Relaxed point defects in Ga5GeSb3Te (P1)

Each is one defect in a periodic cell, named by the atoms that it adds and removes. Nearby atoms may have rearranged, and its site needn't be the most stable one. Unless it was free, the lattice is the bulk crystal's, which may come from another functional.

One Te vacancy (Ga25Ge5Sb15Te4, charge +2), relaxed in r2SCAN+rVV10:
49
Lattice="-9.054 0.0218 6.7498 6.044 -6.7423 6.7577 6.0398 6.7616 6.7455" pbc="T T T"
Ge 1.464 0.729 1.954
Ga -0.002 1.328 3.802
Sb -1.598 -0.61 4.611
Ga -0.011 -2.57 5.337
Ga 2.976 4.107 5.301
Te 4.473 -4.695 6.02
Te 1.426 2.039 6.014
Ga -2.939 0.042 6.783
Ga -8.967 0.072 6.835
Ga 3.079 0.056 6.823
Sb 4.477 4.799 7.338
Sb -4.568 -1.961 7.426
Sb 1.482 -1.966 7.398
Ga 2.845 -4.093 8.134
Ga -0.207 2.697 8.106
Ga 5.658 2.747 8.423
Ge -1.483 0.705 8.635
Ge 4.5 0.671 8.689
Ga -6.229 -1.154 9.335
Ga -0.152 -1.214 9.323
Ga 2.866 5.583 9.31
Ga 5.901 -1.197 9.366
Sb -1.526 -3.347 10.007
Sb 4.51 -3.341 10.019
Sb -4.569 3.44 10.012
Sb 1.508 3.384 9.985
Sb 7.559 3.412 10.074
Ga -3.202 1.223 10.231
Ga 0.044 -5.402 10.549
Ga 3.071 1.324 10.578
Ga 9.081 1.301 10.588
Sb -4.639 -0.613 11.398
Sb 1.423 -0.591 11.361
Sb 7.476 -0.617 11.395
Ga 0.214 4.471 11.939
Ga -3.03 -2.597 12.01
Ga 3.008 -2.595 12.034
Te 1.45 -4.681 12.765
Te 4.499 2.068 12.757
Ga 6.14 0.046 13.575
Ga 0.291 -0.212 13.679
Sb -1.599 -1.958 14.116
Sb 4.474 -1.938 14.106
Ga 2.875 2.665 14.839
Ga -0.187 -4.072 14.864
Ge 7.527 0.738 15.439
Ge 1.504 0.776 15.489
Ga 2.877 -1.179 16.056
Sb 4.416 -0.553 18.127

One Te vacancy (Ga25Ge5Sb15Te4, charge -2, atomic moments summing to 1.1 μB), loosely relaxed in r2SCAN+rVV10:
49
Lattice="-9.054 0.0218 6.7498 6.044 -6.7423 6.7577 6.0398 6.7616 6.7455" pbc="T T T"
Ge 1.511 0.748 1.922
Ga 0.056 1.351 3.789
Sb -1.599 -0.576 4.59
Ga 0.034 -2.539 5.293
Ga 3.081 4.196 5.263
Te 4.522 -4.635 6
Te 1.489 2.099 6.004
Ga -2.992 -0.027 6.788
Ga -8.931 0.058 6.776
Ga 3.214 0.087 6.769
Sb -4.784 -2.01 7.066
Sb 1.524 -1.904 7.372
Sb 4.464 4.818 7.406
Ga 6.066 2.748 7.931
Ga 2.859 -4.071 8.139
Ga -0.145 2.651 8.169
Ge 4.595 0.879 8.632
Ge -1.591 0.713 8.65
Ga -6.1 -1.135 9.258
Ga -0.105 -1.125 9.34
Ga 5.918 -1.086 9.293
Ga 2.76 5.483 9.367
Sb -1.522 -3.292 9.99
Sb 4.568 -3.28 10
Sb -4.486 3.443 9.986
Sb 7.559 3.477 9.996
Sb 1.278 3.444 10.309
Ga 3.043 1.449 10.465
Ga 9.139 1.408 10.521
Ga -0.051 -5.46 10.56
Ga -2.764 1.5 10.65
Sb -4.503 -0.467 11.297
Sb 1.488 -0.53 11.381
Sb 7.516 -0.546 11.355
Sb -1.394 5.94 11.494
Ga -2.978 -2.482 12.038
Ga 3.053 -2.547 12.033
Te 1.46 -4.64 12.733
Te 4.509 2.108 12.727
Ga -1.618 1.948 12.787
Ga 0.107 0.302 13.514
Ga 6.155 0.074 13.556
Sb 4.508 -1.943 14.139
Sb -1.477 -1.809 14.094
Ga 2.8 2.791 14.827
Ga -0.164 -3.997 14.862
Ge 1.558 0.755 15.428
Ge 7.525 0.748 15.458
Ga 2.982 -1.109 16.181

One Te vacancy (Ga25Ge5Sb15Te4, charge +1, atomic moments summing to 0.4 μB), relaxed in r2SCAN+rVV10:
49
Lattice="-9.054 0.0218 6.7498 6.044 -6.7423 6.7577 6.0398 6.7616 6.7455" pbc="T T T"
Ge 1.467 0.723 1.943
Ga 0.007 1.326 3.794
Sb -1.603 -0.605 4.608
Ga -0.011 -2.571 5.323
Ga 2.997 4.133 5.301
Te 4.491 -4.679 6.02
Te 1.439 2.054 6.003
Ga -2.971 0.014 6.778
Ga -8.945 0.063 6.796
Ga 3.099 0.06 6.813
Sb -4.638 -1.977 7.324
Sb 1.485 -1.955 7.391
Sb 4.467 4.815 7.361
Ga 2.847 -4.084 8.136
Ga -0.176 2.677 8.122
Ga 5.714 2.757 8.366
Ge -1.49 0.69 8.617
Ge 4.528 0.691 8.675
Ga -0.136 -1.205 9.338
Ga -6.173 -1.142 9.308
Ga 2.823 5.555 9.338
Ga 5.914 -1.19 9.355
Sb -1.497 -3.36 10.016
Sb 4.516 -3.33 10.026
Sb -4.56 3.466 10.001
Sb 1.427 3.414 10.069
Sb 7.576 3.443 10.06
Ga -3.146 1.279 10.262
Ga 3.071 1.404 10.526
Ga 0.038 -5.459 10.556
Ga 9.091 1.331 10.576
Sb 1.46 -0.549 11.348
Sb -4.603 -0.579 11.388
Sb 7.485 -0.596 11.391
Sb -1.566 6.096 11.391
Ga -3.005 -2.575 12.01
Ga 3.011 -2.577 12.048
Ga -0.212 3.91 12.127
Te 1.453 -4.677 12.754
Te 4.492 2.08 12.761
Ga 0.292 -0.119 13.649
Ga 6.134 0.049 13.571
Sb -1.566 -1.921 14.109
Sb 4.483 -1.948 14.123
Ga -0.184 -4.066 14.86
Ga 2.851 2.741 14.861
Ge 7.531 0.737 15.434
Ge 1.53 0.805 15.486
Ga 2.901 -1.139 16.086

One Te vacancy (Ga25Ge5Sb15Te4, charge -1, atomic moments summing to 0.5 μB), loosely relaxed in r2SCAN+rVV10:
49
Lattice="-9.054 0.0218 6.7498 6.044 -6.7423 6.7577 6.0398 6.7616 6.7455" pbc="T T T"
Ga 0.049 0.019 0.066
Ge 1.468 0.674 1.958
Ga 0.003 1.33 3.8
Sb -1.641 -0.595 4.657
Ga -0.001 -2.567 5.291
Ga 3.047 4.162 5.283
Te 4.504 -4.644 6.012
Te 1.466 2.061 5.987
Ga -3.079 -0.056 6.843
Ga 3.216 0.077 6.785
Sb -4.847 -2.075 7.18
Sb 1.523 -1.926 7.356
Sb 4.443 4.76 7.428
Ga 6.214 2.777 7.841
Ga 2.835 -4.091 8.137
Ga -0.18 2.596 8.108
Ge 4.672 0.901 8.582
Ge -1.595 0.681 8.681
Ga -0.139 -1.191 9.302
Ga 5.89 -1.094 9.322
Ga -6.046 -1.115 9.351
Ga 2.747 5.472 9.423
Sb -1.506 -3.373 10.008
Sb 4.525 -3.294 10.01
Sb -4.508 3.405 10.012
Sb 7.595 3.499 10.031
Sb 1.225 3.364 10.223
Ga 3.103 1.489 10.432
Ga -0.022 -5.542 10.565
Ga 9.086 1.385 10.565
Ga -2.623 1.606 10.745
Sb 1.503 -0.53 11.295
Sb 7.501 -0.584 11.374
Sb -4.412 -0.397 11.36
Sb -1.628 5.967 11.431
Ga -2.984 -2.508 12.017
Ga 3.009 -2.578 12.051
Ga -1.027 3.355 12.266
Te 1.416 -4.684 12.748
Te 4.496 2.084 12.749
Ga 0.308 -0.097 13.608
Ga 6.13 0.031 13.561
Sb 4.478 -1.974 14.142
Sb -1.529 -1.915 14.134
Ga 2.809 2.811 14.83
Ga -0.187 -4.097 14.9
Ge 7.524 0.702 15.446
Ge 1.526 0.84 15.461
Ga 2.837 -1.138 16.089

One Te vacancy (Ga25Ge5Sb15Te4, charge -3, atomic moments summing to 0.6 μB), relaxed in r2SCAN+rVV10:
49
Lattice="-9.054 0.0218 6.7498 6.044 -6.7423 6.7577 6.0398 6.7616 6.7455" pbc="T T T"
Ge 1.523 0.711 1.901
Ga 0.048 1.318 3.756
Sb -1.626 -0.586 4.607
Ga 0.017 -2.554 5.295
Ga 3.1 4.193 5.255
Te 4.526 -4.644 5.991
Te 1.489 2.09 5.959
Ga -8.886 0.032 6.725
Ga 3.22 0.094 6.79
Ga -3.006 -0.094 6.854
Sb -4.798 -2.038 7.081
Sb 1.509 -1.89 7.374
Sb 4.494 4.821 7.397
Ga 6.075 2.731 7.939
Ga 2.854 -4.067 8.125
Ga -0.099 2.656 8.156
Ge -1.569 0.751 8.629
Ge 4.577 0.893 8.669
Ga -6.04 -1.148 9.254
Ga -0.117 -1.105 9.35
Ga 5.903 -1.086 9.298
Ga 2.773 5.471 9.343
Sb -1.484 -3.303 10.017
Sb 4.556 -3.29 10.009
Sb -4.477 3.451 9.96
Sb 7.556 3.502 10.001
Sb 1.241 3.488 10.27
Ga 9.128 1.411 10.502
Ga 2.994 1.484 10.465
Ga -0.028 -5.481 10.578
Ga -2.742 1.512 10.647
Sb -4.506 -0.448 11.312
Sb 1.472 -0.515 11.401
Sb 7.518 -0.546 11.361
Sb -1.376 5.903 11.437
Ga -2.981 -2.476 12.037
Ga 3.039 -2.54 12.045
Te 1.483 -4.671 12.744
Ga -1.653 1.944 12.786
Te 4.471 2.113 12.752
Ga 0.077 0.326 13.532
Ga 6.153 0.081 13.558
Sb 4.515 -1.943 14.14
Sb -1.478 -1.815 14.102
Ga -0.17 -4.017 14.863
Ga 2.79 2.839 14.882
Ge 1.565 0.788 15.418
Ge 7.535 0.746 15.462
Ga 2.975 -1.086 16.169

One Sb vacancy (Ga25Ge5Sb14Te5, charge +3), relaxed in r2SCAN+rVV10:
49
Lattice="-9.054 0.0218 6.7498 6.044 -6.7423 6.7577 6.0398 6.7616 6.7455" pbc="T T T"
Ge 1.508 0.691 1.961
Ga 0.036 1.259 3.803
Sb -1.576 -0.64 4.609
Ga 0.023 -2.6 5.28
Ga 3.032 4.151 5.324
Te 4.475 -4.705 6.002
Te 1.47 2.04 5.992
Ga -2.928 -0.007 6.753
Ga 3.118 0.001 6.809
Ga -8.961 0.08 6.846
Sb -4.582 -1.96 7.364
Sb 1.457 -1.969 7.373
Sb 4.522 4.793 7.359
Ga 2.832 -4.099 8.09
Ga 5.866 2.667 8.132
Ga 0.068 2.292 8.242
Ge -1.648 0.688 8.686
Ge 4.501 0.739 8.653
Ga -6.171 -1.19 9.327
Ga -0.143 -1.165 9.312
Ga 5.846 -1.152 9.323
Ga 2.926 5.544 9.293
Sb 4.573 -3.377 9.98
Sb -1.534 -3.296 10.045
Sb -4.539 3.39 10.021
Sb 7.549 3.404 10.006
Sb 1.525 3.437 10.054
Ga 3.092 1.324 10.531
Ga -0.027 -5.381 10.569
Ga -2.991 1.328 10.613
Ga 9.085 1.328 10.55
Sb -4.618 -0.593 11.37
Sb 7.469 -0.641 11.351
Sb 1.397 -0.517 11.395
Sb -1.549 6.16 11.424
Ga 2.664 -2.757 11.607
Ga -3.053 -2.572 12.059
Ga -0.017 4.118 12.064
Te 1.412 -4.727 12.811
Te -1.562 2.051 12.776
Te 4.47 2.075 12.772
Ga 6.441 0.438 13.48
Ga 0.035 0.008 13.599
Sb -1.598 -1.966 14.149
Ga -0.22 -4.054 14.924
Ga 2.863 2.729 14.896
Ge 1.475 0.804 15.377
Ge 7.565 0.719 15.568
Ga 2.617 -1.017 16.43

One Sb vacancy (Ga25Ge5Sb14Te5, charge -3), loosely relaxed in r2SCAN+rVV10:
49
Lattice="-9.054 0.0218 6.7498 6.044 -6.7423 6.7577 6.0398 6.7616 6.7455" pbc="T T T"
Ge 1.53 0.786 1.914
Ga 0.056 1.367 3.769
Sb -1.572 -0.56 4.605
Ga 0.012 -2.566 5.275
Ga 3.124 4.213 5.268
Te 4.459 -4.63 6.03
Te 1.522 2.106 5.994
Ga 3.143 0.036 6.802
Ga -2.907 0.147 6.817
Sb -4.504 -1.907 7.336
Sb 4.594 4.925 7.339
Sb 1.464 -1.956 7.39
Ga 5.889 2.731 8.075
Ga 2.701 -4.204 8.173
Ga -0.124 2.676 8.162
Ge -1.473 0.709 8.706
Ge 4.55 0.762 8.666
Ga 2.842 5.725 9.237
Ga 5.92 -1.169 9.301
Ga -6.14 -1.115 9.275
Ga -0.223 -1.306 9.375
Sb 4.488 -3.326 9.977
Sb 1.574 3.472 10.016
Sb 7.579 3.45 9.988
Sb -4.425 3.556 9.963
Sb -1.342 -3.647 10.11
Ga -2.951 1.428 10.522
Ga 3.068 1.35 10.532
Ga 9.158 1.362 10.525
Sb 7.524 -0.573 11.348
Sb -4.559 -0.53 11.342
Sb 1.456 -0.609 11.353
Ga -1.734 6.055 11.354
Ga -2.943 -2.553 11.917
Ga 0 4.411 11.963
Ga 2.993 -2.654 12.061
Te 1.417 -4.736 12.687
Te 4.512 2.07 12.746
Te -1.485 2.174 12.718
Ga -2.732 -6.557 13.407
Ga 0.114 0.088 13.539
Ga 6.271 0.053 13.617
Sb 4.526 -1.963 14.079
Sb -1.529 -1.931 14.087
Ga -0.052 -4.027 14.846
Ga 2.917 2.769 14.937
Ge 1.536 0.801 15.373
Ge 7.194 0.805 15.768
Ga 3.049 -0.99 16.069

One Sb vacancy (Ga25Ge5Sb14Te5, charge +1), loosely relaxed in r2SCAN+rVV10:
49
Lattice="-9.054 0.0218 6.7498 6.044 -6.7423 6.7577 6.0398 6.7616 6.7455" pbc="T T T"
Ge 1.515 0.685 2.063
Ga -0.034 1.291 3.847
Sb -1.673 -0.646 4.527
Ga 3.106 4.006 4.69
Ga -0.057 -2.571 5.279
Te 4.454 -4.692 6.037
Te 1.476 2.102 5.954
Ga -3.007 0.042 6.712
Ga 3.052 0.077 6.839
Ga -8.93 0.088 6.865
Sb 4.478 4.744 7.062
Sb -4.569 -1.997 7.391
Sb 1.419 -1.945 7.356
Ga 2.809 -4.065 8.135
Ga -0.134 2.686 8.103
Ga 5.81 2.691 8.068
Ge -1.501 0.716 8.518
Ge 4.47 0.755 8.682
Ga 2.89 5.527 9.116
Ga -6.149 -1.221 9.363
Ga -0.165 -1.188 9.353
Ga 5.829 -1.131 9.351
Sb 4.495 -3.34 10.026
Sb 1.514 3.424 9.987
Sb 7.479 3.414 10
Sb -1.502 -3.359 10.056
Ga 0.116 -5.393 10.63
Ga -2.748 0.977 10.573
Ga 3.029 1.338 10.552
Ga 9.017 1.35 10.603
Sb -4.601 -0.651 11.447
Sb 1.439 -0.612 11.379
Sb 7.46 -0.629 11.365
Sb -1.539 6.179 11.428
Ga 2.951 -2.672 12.04
Ga 0.029 4.152 12.026
Ga -2.952 -2.647 12.134
Te -1.546 2.052 12.733
Te 4.475 2.055 12.755
Te 1.377 -4.649 12.948
Ga 0.094 -0.011 13.567
Ga 6.137 0.037 13.583
Sb 4.447 -1.989 14.099
Sb -1.525 -1.984 14.266
Ga 2.877 2.653 14.895
Ge 7.527 0.739 15.451
Ge 1.397 0.771 15.47
Ga -0.251 -3.875 15.724
Ga 3.071 -0.868 16.019

One Sb vacancy (Ga25Ge5Sb14Te5, charge -1), loosely relaxed in r2SCAN+rVV10:
49
Lattice="-9.054 0.0218 6.7498 6.044 -6.7423 6.7577 6.0398 6.7616 6.7455" pbc="T T T"
Ge 1.685 0.834 2.135
Ga 0.013 1.304 3.852
Sb -1.627 -0.666 4.51
Ga 3.028 4.095 4.888
Ga -0.034 -2.608 5.269
Te 4.517 -4.668 6.038
Te 1.448 2.085 6.049
Ga -2.967 0.02 6.669
Ga 3.096 0.033 6.792
Ga -8.812 0.146 6.933
Sb 4.524 4.797 7.145
Sb -4.615 -1.983 7.375
Sb 1.436 -1.962 7.356
Ga 5.845 2.666 8.002
Ga 2.843 -4.08 8.125
Ga -0.225 2.601 8.143
Ge -1.624 0.669 8.604
Ge 4.515 0.715 8.649
Ga 2.891 5.505 9.146
Ga -0.2 -1.187 9.321
Ga 5.939 -1.163 9.292
Ga -6.16 -1.223 9.412
Ga -5.707 2.725 9.489
Sb 4.527 -3.327 10.025
Ga -3.454 1.489 10.049
Sb 1.482 3.396 9.985
Sb 7.481 3.391 9.973
Sb -1.508 -3.373 10.063
Ga 3.031 1.298 10.509
Ga 0.113 -5.426 10.557
Ga 9.039 1.356 10.608
Sb -4.516 -0.614 11.415
Sb 1.407 -0.62 11.364
Sb 7.422 -0.571 11.409
Sb -1.564 6.157 11.398
Ga 2.932 -2.684 12.02
Ga -0.04 4.085 12.043
Ga -2.841 -2.569 12.217
Te -1.705 2.03 12.553
Te 1.383 -4.72 12.814
Te 4.423 2.062 12.766
Ga -0.027 0.021 13.516
Ga 6.084 0.061 13.588
Sb 4.429 -2.01 14.104
Sb -1.291 -2.15 14.377
Ga 2.823 2.677 14.922
Ge 7.54 0.715 15.412
Ge 1.346 0.765 15.419
Ga 2.982 -0.927 16.008

One Sb vacancy (Ga25Ge5Sb14Te5, charge -2, atomic moments summing to 0.5 μB), loosely relaxed in r2SCAN+rVV10:
49
Lattice="-9.054 0.0218 6.7498 6.044 -6.7423 6.7577 6.0398 6.7616 6.7455" pbc="T T T"
Ge 1.542 0.793 1.921
Ga 0.059 1.363 3.767
Sb -1.58 -0.542 4.661
Ga 0.014 -2.564 5.277
Ga 3.105 4.215 5.305
Te 4.49 -4.639 6.008
Te 1.513 2.104 5.988
Ga 3.162 0.055 6.779
Ga -2.926 0.184 6.853
Sb -4.499 -1.903 7.333
Sb 1.468 -1.912 7.378
Sb 4.538 4.95 7.401
Ga 2.779 -4.093 8.136
Ga -0.134 2.685 8.146
Ga 5.868 2.742 8.102
Ge -1.458 0.715 8.719
Ge 4.55 0.759 8.658
Ga 5.927 -1.17 9.276
Ga -6.12 -1.102 9.285
Ga -0.207 -1.296 9.375
Ga 2.831 5.662 9.373
Sb -1.282 -3.665 10.039
Sb 4.503 -3.309 10.009
Sb 1.532 3.447 10.047
Sb 7.58 3.467 9.994
Sb -4.436 3.55 10.008
Ga 3.062 1.331 10.514
Ga -2.935 1.421 10.535
Ga 9.151 1.374 10.523
Sb -4.517 -0.564 11.341
Sb 7.519 -0.566 11.337
Sb 1.448 -0.615 11.365
Ga -1.782 6.001 11.399
Ga -2.893 -2.618 11.873
Ga -0.02 4.403 11.99
Ga 2.98 -2.662 12.081
Te 1.386 -4.737 12.65
Te 4.484 2.08 12.721
Te -1.509 2.177 12.738
Ga -2.757 -6.592 13.453
Ga 0.102 0.083 13.549
Ga 6.168 0.062 13.532
Sb -1.526 -1.955 14.057
Sb 4.513 -1.944 14.083
Ga -0.033 -4.027 14.85
Ga 2.906 2.758 14.93
Ge 1.529 0.797 15.376
Ge 7.358 0.806 15.535
Ga 3.034 -0.991 16.083

One Sb vacancy (Ga25Ge5Sb14Te5, charge -4, atomic moments summing to 0.5 μB), loosely relaxed in r2SCAN+rVV10:
49
Lattice="-9.054 0.0218 6.7498 6.044 -6.7423 6.7577 6.0398 6.7616 6.7455" pbc="T T T"
Ge 1.513 0.759 1.865
Ga 0.056 1.34 3.742
Sb -1.598 -0.563 4.612
Ga 0.005 -2.564 5.285
Ga 3.115 4.205 5.293
Te 4.482 -4.658 6.018
Te 1.504 2.086 5.985
Ga 3.13 0.01 6.81
Ga -2.917 0.154 6.842
Sb -4.52 -1.916 7.311
Sb 4.608 4.952 7.332
Sb 1.46 -1.986 7.413
Ga 5.853 2.725 8.076
Ga 2.684 -4.269 8.181
Ga -0.127 2.684 8.164
Ge -1.472 0.718 8.722
Ge 4.535 0.743 8.681
Ga 2.823 5.702 9.228
Ga 5.914 -1.189 9.313
Ga -6.131 -1.11 9.277
Ga -0.251 -1.319 9.385
Sb 4.473 -3.346 9.984
Sb 1.55 3.472 10.042
Sb 7.565 3.451 9.99
Sb -4.431 3.565 9.997
Sb -1.328 -3.692 10.11
Ga 3.038 1.343 10.533
Ga -2.955 1.429 10.546
Ga 9.156 1.365 10.523
Sb 1.445 -0.633 11.367
Sb 7.513 -0.572 11.373
Sb -4.554 -0.55 11.355
Ga -2.946 -2.598 11.897
Ga -0.078 4.549 11.914
Ga 3.007 -2.661 12.088
Te 1.409 -4.72 12.688
Te 4.505 2.056 12.745
Te -1.505 2.18 12.732
Ga -2.62 -6.62 13.255
Ga 0.088 0.085 13.551
Ga 6.268 0.045 13.658
Sb -1.539 -1.962 14.076
Sb 4.524 -1.944 14.093
Ga -0.047 -4.044 14.879
Ga 2.894 2.761 14.945
Ge 1.538 0.767 15.378
Ge 7.138 0.769 15.843
Ga 3.089 -0.989 16.151
Ga 4.669 -0.234 17.869

One Ge vacancy (Ga25Ge4Sb15Te5, charge -4), relaxed in r2SCAN+rVV10:
49
Lattice="-9.054 0.0218 6.7498 6.044 -6.7423 6.7577 6.0398 6.7616 6.7455" pbc="T T T"
Ga 0.519 0.23 0.636
Ga 0.453 1.114 3.249
Sb -1.492 -0.511 4.556
Ga -0.016 -2.574 5.245
Ga 3.065 4.116 5.326
Te 4.502 -4.727 6.018
Te 1.42 2.045 5.955
Ga -2.913 0.024 6.742
Ga 3.113 0.078 6.784
Sb 4.597 4.884 7.332
Sb 1.458 -1.953 7.361
Sb -4.632 -1.901 7.446
Ga 2.876 -4.071 8.12
Ga -0.161 2.634 8.113
Ga 5.832 2.7 8.177
Ge -1.576 0.722 8.691
Ge 4.519 0.701 8.693
Ga -6.534 -0.677 9.154
Ga -0.169 -1.185 9.329
Ga 5.881 -1.248 9.3
Ga 2.941 5.561 9.298
Sb -4.687 3.379 9.904
Sb 4.613 -3.471 10.031
Sb -1.536 -3.358 10.048
Sb 1.492 3.435 10.02
Sb 7.591 3.526 9.979
Ga 3.034 1.329 10.543
Ga -3.065 1.38 10.544
Ga 0.048 -5.467 10.582
Ga 9.053 1.386 10.573
Sb -4.697 -0.583 11.28
Sb 1.431 -0.621 11.396
Sb 7.487 -0.63 11.364
Sb -1.64 6.207 11.534
Ga 3.047 -2.652 12.004
Ga -3.081 -2.536 12.072
Ga -0.001 4.213 12.065
Te 1.441 -4.678 12.801
Te -1.576 2.073 12.761
Te 4.481 2.058 12.772
Ga 0.045 -0.019 13.605
Ga 6.151 0.005 13.569
Sb -1.514 -2.106 14.157
Sb 4.462 -1.971 14.158
Ga 2.785 2.703 14.893
Ga -0.614 -4.697 15.062
Ge 7.55 0.731 15.436
Ge 1.47 0.72 15.466
Ga 2.854 -1.193 16.18

One Ge vacancy (Ga25Ge4Sb15Te5, charge -2), loosely relaxed in r2SCAN+rVV10:
49
Lattice="-9.054 0.0218 6.7498 6.044 -6.7423 6.7577 6.0398 6.7616 6.7455" pbc="T T T"
Ga 0.352 0.351 0.482
Ga 0.381 1.02 3.283
Sb -1.545 -0.533 4.581
Ga -0.016 -2.552 5.271
Ga 3.058 4.184 5.305
Te 4.439 -4.692 5.992
Te 1.423 2.083 5.952
Ga -2.938 0.031 6.768
Ga 3.102 0.128 6.827
Sb 4.607 4.878 7.348
Sb 1.463 -1.928 7.376
Sb -4.68 -1.883 7.489
Ga 2.862 -4.059 8.144
Ga -0.167 2.635 8.114
Ga 5.887 2.703 8.141
Ga -6.551 1.876 8.186
Ge -1.586 0.728 8.696
Ge 4.542 0.724 8.709
Ga -0.176 -1.181 9.327
Ga 5.922 -1.24 9.292
Ga -6.351 -0.613 9.332
Ga 2.925 5.541 9.302
Sb -4.739 3.336 9.893
Sb 4.645 -3.463 10.007
Sb -1.535 -3.375 10.039
Sb 1.483 3.414 10.033
Sb 7.565 3.634 9.951
Ga 9.039 1.444 10.524
Ga 0.027 -5.507 10.555
Ga 3.054 1.331 10.56
Ga -3.027 1.411 10.567
Sb 1.459 -0.646 11.361
Sb 7.462 -0.554 11.355
Sb -4.608 -0.548 11.4
Sb -1.675 6.161 11.503
Ga 3.077 -2.667 11.99
Ga -3.038 -2.577 12.08
Ga -0.003 4.2 12.088
Te 1.433 -4.701 12.754
Te -1.532 2.013 12.78
Te 4.465 2.092 12.781
Ga 0.085 -0.106 13.578
Ga 6.132 0.033 13.573
Sb -1.503 -2.233 14.202
Sb 4.454 -1.962 14.151
Ga 2.783 2.7 14.899
Ge 1.436 0.714 15.449
Ge 7.548 0.724 15.429
Ga 2.822 -1.204 16.145

One Ge vacancy (Ga25Ge4Sb15Te5, charge -3, atomic moments summing to 0.6 μB), relaxed in r2SCAN+rVV10:
49
Lattice="-9.054 0.0218 6.7498 6.044 -6.7423 6.7577 6.0398 6.7616 6.7455" pbc="T T T"
Ga 0.433 0.271 0.558
Ga 0.435 1.106 3.27
Sb -1.508 -0.507 4.557
Ga -0.012 -2.553 5.254
Ga 3.062 4.139 5.313
Te 4.479 -4.712 6.01
Te 1.419 2.065 5.961
Ga -2.916 0.032 6.748
Ga 3.113 0.104 6.798
Sb 4.597 4.873 7.34
Sb 1.462 -1.936 7.367
Sb -4.642 -1.899 7.457
Ga 2.867 -4.064 8.131
Ga -0.166 2.639 8.116
Ga 5.866 2.7 8.154
Ga -6.64 1.951 8.292
Ge -1.582 0.728 8.693
Ge 4.529 0.716 8.697
Ga -6.444 -0.654 9.215
Ga -0.171 -1.177 9.326
Ga 5.894 -1.24 9.304
Ga 2.936 5.557 9.299
Sb -4.711 3.352 9.898
Sb 4.61 -3.458 10.028
Sb -1.531 -3.364 10.044
Sb 1.49 3.428 10.023
Sb 7.581 3.576 9.961
Ga 3.043 1.331 10.549
Ga 0.041 -5.485 10.569
Ga -3.05 1.387 10.556
Ga 9.057 1.416 10.55
Sb -4.661 -0.576 11.327
Sb 1.438 -0.627 11.384
Sb 7.482 -0.593 11.361
Sb -1.655 6.183 11.515
Ga 3.042 -2.66 12.005
Ga -3.054 -2.55 12.077
Ga 0.001 4.206 12.073
Te 1.423 -4.696 12.789
Te -1.551 2.038 12.766
Te 4.48 2.079 12.772
Ga 0.059 -0.07 13.602
Ga 6.143 0.017 13.57
Sb -1.518 -2.173 14.191
Sb 4.454 -1.967 14.152
Ga 2.792 2.698 14.895
Ge 7.548 0.727 15.432
Ge 1.459 0.714 15.458
Ga 2.841 -1.203 16.162

One Ge vacancy (Ga25Ge4Sb15Te5, charge -1, atomic moments summing to 0.6 μB), loosely relaxed in r2SCAN+rVV10:
49
Lattice="-9.054 0.0218 6.7498 6.044 -6.7423 6.7577 6.0398 6.7616 6.7455" pbc="T T T"
Ga 0.481 1.104 3.456
Sb -1.517 -0.521 4.581
Ga -0.009 -2.562 5.289
Ga 3.091 4.206 5.314
Te 4.466 -4.716 5.996
Te 1.47 2.106 6.02
Ga -2.93 0.055 6.781
Ga 3.126 0.111 6.839
Ga -8.61 0.334 7.108
Sb 1.483 -1.938 7.38
Sb 4.652 4.904 7.367
Sb -4.696 -1.859 7.474
Ga 2.875 -4.08 8.127
Ga -0.16 2.652 8.149
Ga 5.906 2.695 8.132
Ge -1.562 0.725 8.698
Ge 4.544 0.734 8.717
Ga -0.16 -1.192 9.323
Ga 5.905 -1.228 9.32
Ga 2.948 5.57 9.298
Ga -6.432 -0.69 9.352
Sb -4.765 3.3 9.889
Sb 4.635 -3.478 10.009
Sb -1.546 -3.368 10.027
Sb 1.524 3.428 10.033
Sb 7.565 3.579 9.977
Ga 0.018 -5.501 10.537
Ga -3.034 1.38 10.546
Ga 9.056 1.405 10.535
Ga 3.065 1.328 10.567
Sb 1.468 -0.656 11.357
Sb -4.64 -0.552 11.38
Sb 7.462 -0.562 11.371
Sb -1.669 6.127 11.418
Ga 3.053 -2.7 12.012
Ga -3.067 -2.58 12.047
Ga 0.009 4.194 12.064
Te -1.538 2.015 12.749
Te 1.364 -4.732 12.785
Te 4.454 2.101 12.788
Ga 0.091 -0.087 13.564
Ga 6.123 0.041 13.575
Sb 4.456 -1.973 14.138
Sb -1.564 -2.163 14.172
Ga 2.765 2.712 14.899
Ga -0.672 -4.725 14.962
Ge 1.433 0.715 15.439
Ge 7.545 0.725 15.425
Ga 2.79 -1.234 16.089

One Ga vacancy (Ga24Ge5Sb15Te5, charge -3), relaxed in r2SCAN+rVV10:
49
Lattice="-9.054 0.0218 6.7498 6.044 -6.7423 6.7577 6.0398 6.7616 6.7455" pbc="T T T"
Ge 1.495 0.649 1.919
Ga 0.039 1.28 3.787
Sb -1.634 -0.592 4.658
Ga -0.039 -2.599 5.289
Ga 3.054 4.141 5.297
Te 4.468 -4.704 6.012
Te 1.453 2.052 6.012
Ga -8.873 0.017 6.694
Ga 3.12 0.018 6.815
Ga -2.99 -0.066 6.927
Sb -4.765 -2.013 7.051
Sb 1.434 -1.96 7.387
Sb 4.512 4.801 7.39
Ga 5.889 2.61 8.044
Ga 2.813 -4.108 8.135
Ga -0.091 2.695 8.248
Ge 4.483 0.736 8.712
Ge -1.536 0.766 8.712
Ga -6.088 -1.227 9.213
Ga 5.878 -1.177 9.335
Ga 2.813 5.46 9.35
Ga -0.175 -1.161 9.371
Sb -1.531 -3.352 10.015
Sb 4.509 -3.353 10.04
Sb -4.488 3.446 10.011
Sb 7.514 3.425 9.996
Sb 1.302 3.52 10.317
Ga 9.076 1.343 10.519
Ga 2.958 1.472 10.483
Ga -0.069 -5.513 10.578
Ga -2.931 1.357 10.649
Sb -4.614 -0.589 11.351
Sb 7.481 -0.609 11.391
Sb 1.438 -0.549 11.398
Sb -1.379 5.877 11.436
Ga -3.02 -2.572 12.048
Ga 2.997 -2.572 12.075
Te 1.462 -4.703 12.756
Te 4.452 2.056 12.763
Te -1.482 2.178 12.75
Ga 6.132 0.04 13.592
Ga 0.034 0.112 13.573
Sb -1.534 -1.966 14.146
Sb 4.487 -1.968 14.168
Ga -0.155 -4.108 14.907
Ga 2.738 2.83 14.859
Ge 1.511 0.774 15.417
Ge 7.525 0.704 15.487
Ga 2.95 -1.058 16.184
